Relaxed structures from a DFT study of C on Si's site in SiO2 (P3221)

They can include metastable forms, forms that only their symmetry keeps from distorting, and reference structures, such as a clean host or a free molecule. Many lattices were held, and may come from another functional. Learned potentials proposed many of the starting structures, and made any amorphous part.

A supercell with the defect (1 C, 96 O and 47 Si atoms, charge -1, net moment 1 μB), relaxed in HSE06:
144
Lattice="-12.2981 4.2602 0 -2.4596 -12.7805 0 7.3788 4.2602 10.8321" pbc="T T T"
Si -6.13 -10.532 0.005
Si -3.587 -6.31 0.002
Si -6.08 -1.991 0.013
Si -10.952 -1.949 0.008
Si -8.582 2.284 0.021
Si -8.518 -6.292 0.06
O -11.627 -6.193 0.286
O -6.971 -6.082 0.534
O -2.119 -6.03 0.595
O -4.625 -1.716 0.646
O -4.705 -10.268 0.696
O -9.499 -1.699 0.654
O -12.007 2.514 0.653
O -7.134 2.544 0.678
O -2.214 -11.061 0.897
O -2.169 -2.493 1.141
O -4.692 1.73 1.136
O -4.555 -6.769 1.208
O -7.069 -2.492 1.185
O -11.956 -2.402 1.184
O -9.563 1.699 1.163
O -9.302 -6.77 1.375
Si -10.941 -6.542 1.619
Si -3.592 -10.803 1.73
Si -6.048 -6.53 1.774
Si -1.133 -6.486 1.789
Si -8.534 -2.256 1.821
Si -3.616 -2.235 1.791
Si -10.999 2.022 1.816
Si -6.12 2.024 1.817
O -11.427 -7.903 2.431
O -9.078 -3.629 2.441
O -4.143 -3.613 2.427
O -1.609 0.607 2.446
O -6.559 -7.893 2.464
O -1.635 -7.855 2.451
O 0.746 -3.598 2.474
O -6.64 0.646 2.465
O -3.405 -9.71 2.895
O -10.981 -5.421 2.852
O -6.024 -5.375 2.906
O -1.145 -5.348 2.934
O -3.525 -1.116 2.946
O -8.468 -1.151 2.994
O 1.416 -1.114 2.958
O -5.981 3.126 2.982
Si -10.066 -4.313 3.53
Si -7.504 -8.51 3.618
Si -2.551 -8.534 3.581
Si -5.073 -4.263 3.574
Si -0.194 -4.242 3.609
Si -7.546 -0.001 3.631
Si -2.579 0.013 3.597
Si -9.911 4.291 3.569
O -3.549 -7.45 4.246
O -11.017 -3.171 4.184
O 1.418 1.137 4.246
O -3.518 1.163 4.215
O -8.423 -7.39 4.303
O -5.993 -3.132 4.252
O -1.132 -3.125 4.283
O -8.487 1.119 4.295
O -9.133 -4.903 4.725
O -4.123 -4.922 4.697
O 0.739 -4.913 4.741
O -1.633 -9.136 4.76
O -6.587 -0.625 4.768
O -1.709 -0.627 4.794
O -9.023 3.639 4.766
O -4.108 3.634 4.774
Si 1.255 -6.316 5.34
Si -3.632 -6.298 5.375
Si -8.55 -6.234 5.412
Si -6.085 -2.014 5.411
Si -1.219 -2.015 5.449
Si -3.617 2.242 5.412
Si -8.56 2.256 5.437
Si 1.327 2.254 5.4
O -9.563 -1.847 5.93
O -2.181 -6.055 6.033
O -7.111 -5.924 6.075
O -4.648 -1.769 6.078
O 0.234 -1.764 6.089
O -7.121 2.439 6.135
O -2.175 2.448 6.09
O 2.767 2.496 6.074
O 0.284 -6.77 6.549
O -4.66 -6.731 6.534
O -7.112 -2.517 6.548
O -4.648 1.72 6.538
O -2.227 -2.537 6.595
O 2.701 -2.487 6.573
O 0.304 1.78 6.558
O -7.073 6.032 6.591
Si -8.588 -2.268 7.138
Si -1.166 -6.517 7.199
Si -6.091 -6.44 7.221
Si 1.258 -2.242 7.235
Si -1.137 2.005 7.244
Si 3.769 2 7.232
Si -3.656 -2.204 7.278
Si -6.067 1.962 7.258
O 3.207 -7.881 7.847
O -4.15 4.945 7.845
O -1.654 -7.887 7.883
O 0.755 -3.611 7.907
O 3.259 0.621 7.887
O -4.231 -3.493 8.035
O -6.531 0.595 7.975
O -1.577 0.649 7.973
O 3.715 -5.312 8.194
O -1.11 -5.379 8.338
O -3.517 -0.997 8.307
O -5.985 -5.347 8.388
O 1.348 -1.102 8.368
O -5.951 3.117 8.377
O 3.826 3.121 8.392
O -1.091 3.178 8.353
Si 2.303 -8.513 9.022
Si -0.201 -4.249 9.039
Si -7.564 -0.103 9.002
Si 2.316 -0.01 9.036
Si -5.041 4.282 9.012
Si -0.154 4.292 9.032
Si -2.565 0.011 9.097
Si -5.176 -4.16 9.158
O 1.363 -7.388 9.679
O -6.349 -3.212 9.701
O 3.863 -3.221 9.73
O -1.152 -3.145 9.706
O 1.406 1.134 9.707
O -3.488 1.182 9.705
O -6 5.395 9.675
O -1.068 5.451 9.669
O -6.739 -0.994 10.086
O 0.732 -4.9 10.184
O 3.253 -0.693 10.156
O -1.626 -0.641 10.23
O 0.759 3.635 10.19
O 5.705 3.64 10.17
O -4.082 3.684 10.163
O -4.258 -4.87 10.271
C -7.019 -2.293 10.394
Si 6.228 2.264 10.823
